Relaxed structures: R3m BaTiO3(11-20) on P42/mnm GeO2(110)

3 cells of BaTiO3(11-20) on 4 of GeO2(110), with [1-102] along [001]; the film is strained by +3.7% and +1.5% in the plane and −1.0% along its normal. The learned potential PET-MAD placed the film on the substrate, for up to three pairs of terminations. DFT then relaxed up to 6 Å on each side of the interface, with the rest of the substrate held and the rest of the film rigid, and the same atoms of each slab alone.

The interface (21 Ba, 48 Ge, 159 O and 21 Ti atoms), relaxed in r2SCAN+rVV10:
249
Lattice="5.7505 0 0 0 12.4438 0 0 0 51.84" pbc="T T F"
O 2.872 0.003 6.591
O 5.748 0.003 6.591
O 2.872 6.225 6.591
O 5.748 6.225 6.591
O 1.437 1.957 7.69
O 4.312 1.957 7.69
O 1.436 4.259 7.681
O 4.311 4.259 7.681
Ge 1.435 6.22 7.666
Ge 4.31 6.22 7.666
O 1.437 8.179 7.69
O 4.312 8.179 7.69
O 1.436 10.481 7.681
O 4.311 10.481 7.681
Ge 1.435 12.442 7.666
Ge 4.31 12.442 7.666
Ge 2.874 3.109 7.976
Ge 5.749 3.109 7.976
Ge 2.874 9.331 7.976
Ge 5.749 9.331 7.976
O 0 6.217 9.032
O 2.876 6.217 9.032
O 0 12.438 9.032
O 2.876 12.438 9.032
O 2.875 3.111 9.773
O 5.75 3.111 9.773
O 2.875 9.333 9.773
O 5.75 9.333 9.773
Ge 0 -0.001 10.904
Ge 2.875 -0.001 10.904
Ge 0 6.221 10.904
Ge 2.875 6.221 10.904
O 1.437 1.223 10.957
O 4.312 1.223 10.957
Ge 1.437 3.11 11.012
Ge 4.313 3.11 11.012
O 1.438 4.997 10.962
O 4.313 4.997 10.962
O 1.437 7.445 10.957
O 4.312 7.445 10.957
Ge 1.437 9.332 11.012
Ge 4.313 9.332 11.012
O 1.438 11.219 10.962
O 4.313 11.219 10.962
O 0 3.111 12.169
O 2.875 3.111 12.169
O 0 9.333 12.169
O 2.875 9.333 12.169
O 0 0 12.86
O 2.875 0 12.86
O 0 6.222 12.86
O 2.875 6.222 12.86
Ge 1.438 0 14.07
Ge 4.313 0 14.07
O 1.438 1.901 14.07
O 4.313 1.901 14.07
Ge 0 3.111 14.07
Ge 2.875 3.111 14.07
O 1.438 4.321 14.07
O 4.313 4.321 14.07
Ge 1.438 6.222 14.07
Ge 4.313 6.222 14.07
O 1.438 8.123 14.07
O 4.313 8.123 14.07
Ge 0 9.333 14.07
Ge 2.875 9.333 14.07
O 1.438 10.543 14.07
O 4.313 10.543 14.07
O 0 0 15.28
O 2.875 0 15.28
O 0 6.222 15.28
O 2.875 6.222 15.28
O 0 3.111 15.971
O 2.875 3.111 15.971
O 0 9.333 15.971
O 2.875 9.333 15.971
Ge 0 0 17.181
Ge 2.875 0 17.181
O 1.438 1.21 17.181
O 4.313 1.21 17.181
Ge 1.438 3.111 17.181
Ge 4.313 3.111 17.181
O 1.438 5.012 17.181
O 4.313 5.012 17.181
Ge 0 6.222 17.181
Ge 2.875 6.222 17.181
O 1.438 7.432 17.181
O 4.313 7.432 17.181
Ge 1.438 9.333 17.181
Ge 4.313 9.333 17.181
O 1.438 11.234 17.181
O 4.313 11.234 17.181
O 0 3.111 18.391
O 2.875 3.111 18.391
O 0 9.333 18.391
O 2.875 9.333 18.391
O 0 0 19.082
O 2.875 0 19.082
O 0 6.222 19.082
O 2.875 6.222 19.082
Ge 1.435 0.002 20.243
Ge 4.315 0.001 20.241
O 1.446 1.877 20.299
O 4.309 1.876 20.289
Ge 0 3.114 20.333
Ge 2.879 3.11 20.316
O 1.448 4.307 20.296
O 4.307 4.308 20.299
Ge 1.397 6.222 20.289
Ge 4.353 6.222 20.295
O 1.442 8.138 20.3
O 4.307 8.137 20.302
Ge 2.876 9.333 20.321
Ge 5.748 9.332 20.337
O 1.444 10.57 20.302
O 4.306 10.568 20.294
O 2.878 0.001 21.486
O 5.748 0 21.498
O 0.004 6.233 21.512
O 2.868 6.225 21.452
O 2.882 3.09 22.229
O 5.747 3.063 22.195
O 2.881 9.345 22.235
O 5.745 9.379 22.205
Ge 2.866 6.225 23.211
Ge 2.879 0 23.267
Ge 5.749 -0.001 23.299
Ge 1.441 3.136 23.473
Ge 1.438 9.306 23.481
O 1.437 1.159 23.588
O 4.316 1.163 23.585
Ge 4.307 3.158 23.56
O 1.486 5.07 23.591
O 4.257 5.064 23.551
O 1.478 7.376 23.586
O 4.259 7.382 23.56
Ge 4.306 9.287 23.57
O 1.437 11.282 23.573
O 4.316 11.28 23.578
Ge 5.729 6.218 23.917
O 0.029 3.305 24.567
O 0.026 9.149 24.586
O 2.853 3.072 24.683
O 2.85 9.373 24.692
O 5.711 6.199 25.703
O 0.1 1.801 26.396
O 0.098 10.759 26.363
Ba 1.514 4.119 26.876
Ba 1.472 8.496 26.929
O 4.45 4.095 27.341
O 4.425 8.128 27.31
Ba 1.599 0.108 27.359
Ti 4.601 6.332 27.399
Ti 4.637 2.209 27.534
Ti 4.601 10.683 27.537
O 4.214 0.051 27.597
O 2.977 6.188 28.537
O 2.801 2.199 28.641
O 0.171 6.211 28.595
O 2.777 10.287 28.579
O 0.021 2.144 28.979
O 5.721 10.436 28.95
Ti 1.712 6.389 30.037
O 1.551 8.191 30.045
Ti 1.667 2.366 30.102
O 1.554 4.184 30.129
Ba 4.48 4.282 30.127
Ba 4.469 8.391 30.12
Ti 1.673 10.537 30.097
O 1.611 12.352 30.108
Ba 4.477 0.143 30.247
O 2.974 6.267 31.418
O 2.987 2.142 31.474
O 0.071 6.265 31.506
O 3.003 10.358 31.453
O 0.127 2.115 31.601
O 0.123 10.382 31.593
Ba 1.627 0.123 32.917
Ti 4.567 2.268 32.916
O 4.462 4.107 32.92
Ba 1.627 4.271 32.917
Ti 4.567 6.416 32.916
O 4.462 8.255 32.92
Ba 1.627 8.419 32.917
Ti 4.567 10.564 32.916
O 4.462 12.403 32.92
O 0.085 2.12 34.31
O 2.961 2.117 34.332
O 0.085 6.268 34.31
O 2.961 6.265 34.332
O 0.085 10.415 34.31
O 2.961 10.413 34.332
Ba 4.502 0.123 35.716
Ti 1.692 2.268 35.716
O 1.586 4.107 35.719
Ba 4.502 4.271 35.716
Ti 1.692 6.416 35.716
O 1.586 8.255 35.719
Ba 4.502 8.419 35.716
Ti 1.692 10.564 35.716
O 1.586 12.403 35.719
O 0.085 2.117 37.131
O 2.961 2.12 37.11
O 0.085 6.265 37.131
O 2.961 6.268 37.11
O 0.085 10.413 37.131
O 2.961 10.415 37.11
Ba 1.627 0.123 38.516
Ti 4.567 2.268 38.515
O 4.462 4.107 38.519
Ba 1.627 4.271 38.516
Ti 4.567 6.416 38.515
O 4.462 8.255 38.519
Ba 1.627 8.419 38.516
Ti 4.567 10.564 38.515
O 4.462 12.403 38.519
O 0.085 2.12 39.909
O 2.961 2.117 39.931
O 0.085 6.268 39.909
O 2.961 6.265 39.931
O 0.085 10.415 39.909
O 2.961 10.413 39.931
Ba 4.473 0.129 41.276
Ti 1.688 2.286 41.343
O 1.578 4.11 41.343
Ba 4.473 4.277 41.276
Ti 1.688 6.434 41.343
O 1.578 8.258 41.343
Ba 4.473 8.425 41.276
Ti 1.688 10.582 41.343
O 1.578 12.406 41.343
O 0.063 2.124 42.587
O 0.063 6.272 42.587
O 0.063 10.42 42.587
O 2.84 2.092 42.819
O 2.84 6.239 42.819
O 2.84 10.387 42.819
Ti 4.677 2.259 43.994
Ti 4.677 6.407 43.994
Ti 4.677 10.555 43.994
O 4.339 4.121 44.056
O 4.339 8.269 44.056
O 4.339 12.417 44.056
Ba 1.557 0.119 44.238
Ba 1.557 4.267 44.238
Ba 1.557 8.415 44.238
O 0.119 2.11 45.251
O 0.119 6.258 45.251
O 0.119 10.406 45.251

The strained slab of R3m BaTiO3(11-20) alone (21 Ba, 63 O and 21 Ti atoms), relaxed in r2SCAN+rVV10:
105
Lattice="5.7505 0 0 0 12.4438 0 0 0 33.6" pbc="T T F"
O 0.101 2.102 7.286
O 0.091 6.251 7.283
O 0.104 10.398 7.287
Ba 1.507 0.096 8.282
Ba 1.503 4.245 8.281
Ba 1.508 8.392 8.285
Ti 4.642 2.24 8.531
O 4.319 4.107 8.481
Ti 4.639 6.393 8.533
O 4.319 8.264 8.481
Ti 4.644 10.534 8.53
O 4.319 12.403 8.478
O 2.796 2.081 9.675
O 2.796 6.231 9.672
O 2.796 10.378 9.677
O 0.018 2.116 9.947
O 0.019 6.267 9.945
O 0.019 10.413 9.948
Ba 4.446 0.112 11.24
Ti 1.663 2.273 11.168
O 1.546 4.101 11.165
Ba 4.447 4.259 11.24
Ti 1.663 6.421 11.169
O 1.546 8.248 11.166
Ba 4.447 8.41 11.242
Ti 1.663 10.57 11.17
O 1.546 12.397 11.167
O 2.967 2.106 12.536
O 2.968 6.253 12.535
O 2.967 10.401 12.537
O 0.083 2.102 12.648
O 0.084 6.249 12.647
O 0.084 10.397 12.648
Ba 1.602 0.118 13.998
Ti 4.543 2.263 13.998
O 4.437 4.102 14.001
Ba 1.602 4.266 13.998
Ti 4.543 6.411 13.998
O 4.437 8.25 14.001
Ba 1.602 8.414 13.998
Ti 4.543 10.559 13.998
O 4.437 12.398 14.001
O 0.061 2.115 15.392
O 2.936 2.113 15.413
O 0.061 6.263 15.392
O 2.936 6.261 15.413
O 0.061 10.411 15.392
O 2.936 10.409 15.413
Ba 4.477 0.118 16.797
Ti 1.667 2.263 16.797
O 1.561 4.102 16.801
Ba 4.477 4.266 16.797
Ti 1.667 6.411 16.797
O 1.561 8.25 16.801
Ba 4.477 8.414 16.797
Ti 1.667 10.559 16.797
O 1.561 12.398 16.801
O 0.06 2.113 18.212
O 2.936 2.115 18.191
O 0.06 6.261 18.212
O 2.936 6.263 18.191
O 0.06 10.409 18.212
O 2.936 10.411 18.191
Ba 1.602 0.118 19.597
Ti 4.543 2.263 19.596
O 4.437 4.102 19.6
Ba 1.602 4.266 19.597
Ti 4.543 6.411 19.596
O 4.437 8.25 19.6
Ba 1.602 8.414 19.597
Ti 4.543 10.559 19.596
O 4.437 12.398 19.6
O 0.061 2.115 20.99
O 2.936 2.113 21.012
O 0.061 6.263 20.99
O 2.936 6.261 21.012
O 0.061 10.411 20.99
O 2.936 10.409 21.012
Ba 4.448 0.124 22.358
Ti 1.663 2.281 22.424
O 1.553 4.106 22.424
Ba 4.448 4.272 22.358
Ti 1.663 6.429 22.424
O 1.553 8.254 22.424
Ba 4.448 8.42 22.358
Ti 1.663 10.577 22.424
O 1.553 12.401 22.424
O 0.038 2.119 23.668
O 0.038 6.267 23.668
O 0.038 10.415 23.668
O 2.816 2.087 23.9
O 2.816 6.235 23.9
O 2.816 10.383 23.9
Ti 4.652 2.255 25.076
O 4.314 4.116 25.138
Ti 4.652 6.403 25.076
O 4.314 8.264 25.138
Ti 4.652 10.551 25.076
O 4.314 12.412 25.138
Ba 1.533 0.114 25.32
Ba 1.533 4.262 25.32
Ba 1.533 8.41 25.32
O 0.094 2.105 26.332
O 0.094 6.253 26.332
O 0.094 10.401 26.332
